Relaxed structures from a DFT study of these cases:
- Sn in place of one Ti atom 1.3 Å below the Al-terminated γ-TiAl(110) surface; indices of the four-atom cell
- Sn in place of one Ti atom 4.2 Å below the Al-terminated γ-TiAl(110) surface; indices of the four-atom cell

They can include metastable forms, forms that only their symmetry keeps from distorting, and reference structures, such as a clean host or a free molecule. Many lattices were held, and may come from another functional. Learned potentials proposed many of the starting structures, and made any amorphous part.

A slab (30 Al, 1 Sn and 23 Ti atoms), relaxed in rev-vdW-DF2 with the first 18 atoms held:
54
Lattice="8.5959 0 0 -2.7507 7.9604 0 0 0 24.7" pbc="T T F"
Al 4.298 0 5.5
Al -0.459 1.327 5.5
Al 3.381 2.654 5.5
Al -1.375 3.98 5.5
Al 2.464 5.307 5.5
Al -2.292 6.634 5.5
Ti 1.92 0.663 6.904
Ti 5.759 1.99 6.904
Ti 1.003 3.317 6.904
Ti 4.842 4.644 6.904
Ti 0.086 5.97 6.904
Ti 3.925 7.297 6.904
Al 4.298 0 8.307
Al -0.459 1.327 8.307
Al 3.381 2.654 8.307
Al -1.375 3.98 8.307
Al 2.464 5.307 8.307
Al -2.292 6.634 8.307
Ti 1.919 0.662 9.715
Ti 5.772 1.993 9.736
Ti 1.003 3.317 9.749
Ti 4.83 4.641 9.736
Ti 0.086 5.972 9.715
Ti 3.925 7.297 9.716
Al 4.289 0.006 11.11
Al -0.444 1.336 11.117
Al 3.37 2.646 11.125
Al -1.364 3.988 11.125
Al 2.449 5.299 11.117
Al -2.284 6.629 11.11
Ti 1.9 0.663 12.495
Ti 5.808 2.002 12.501
Ti 4.794 4.633 12.501
Ti 0.105 5.972 12.496
Ti 3.925 7.298 12.456
Ti 1.003 3.318 12.639
Al 8.123 1.307 13.933
Al 3.392 2.654 13.923
Al 7.208 3.98 13.923
Al 2.478 5.327 13.933
Al -2.266 6.649 13.891
Al 1.52 7.946 13.891
Ti 3.925 7.297 15.245
Ti 1.914 0.722 15.346
Ti 5.644 1.95 15.271
Ti 4.957 4.683 15.271
Ti 0.091 5.911 15.346
Sn 1.002 3.316 15.916
Al -2.287 6.661 16.632
Al 1.542 7.932 16.632
Al 7.881 1.223 16.727
Al 3.628 2.766 16.747
Al 6.973 3.867 16.748
Al 2.721 5.41 16.726

A slab (30 Al, 1 Sn and 23 Ti atoms), relaxed in rev-vdW-DF2 with the first 18 atoms held:
54
Lattice="8.5959 0 0 -2.7507 7.9604 0 0 0 24.7" pbc="T T F"
Al 4.298 0 5.5
Al -0.459 1.327 5.5
Al 3.381 2.654 5.5
Al -1.375 3.98 5.5
Al 2.464 5.307 5.5
Al -2.292 6.634 5.5
Ti 1.92 0.663 6.904
Ti 5.759 1.99 6.904
Ti 1.003 3.317 6.904
Ti 4.842 4.644 6.904
Ti 0.086 5.97 6.904
Ti 3.925 7.297 6.904
Al 4.298 0 8.307
Al -0.459 1.327 8.307
Al 3.381 2.654 8.307
Al -1.375 3.98 8.307
Al 2.464 5.307 8.307
Al -2.292 6.634 8.307
Ti 1.958 0.666 9.731
Ti 0.965 3.314 9.731
Ti 4.852 4.661 9.713
Ti 0.086 5.97 9.71
Ti 3.916 7.28 9.713
Ti 5.76 1.99 9.796
Al -0.396 1.32 11.092
Al 3.319 2.66 11.093
Al -1.331 4.035 11.11
Al 2.471 5.316 11.128
Al 6.297 6.625 11.127
Al 1.504 7.906 11.111
Ti 1.839 0.638 12.529
Sn 5.76 1.99 12.546
Ti 1.084 3.343 12.529
Ti 4.835 4.591 12.536
Ti 0.086 5.97 12.541
Ti 3.934 7.35 12.535
Al -0.382 1.319 13.999
Al 3.305 2.662 14
Al -1.328 4.045 13.987
Al 2.466 5.314 13.972
Al 6.303 6.627 13.972
Al 1.502 7.894 13.987
Ti 5.759 1.991 15.314
Ti 1.973 0.669 15.408
Ti 0.95 3.313 15.409
Ti 4.845 4.674 15.416
Ti 3.924 7.268 15.417
Ti 0.086 5.971 15.454
Al 4.323 0.014 16.713
Al 8.12 1.315 16.699
Al 3.398 2.667 16.7
Al 7.195 3.968 16.713
Al 2.461 5.292 16.714
Al -2.289 6.651 16.714
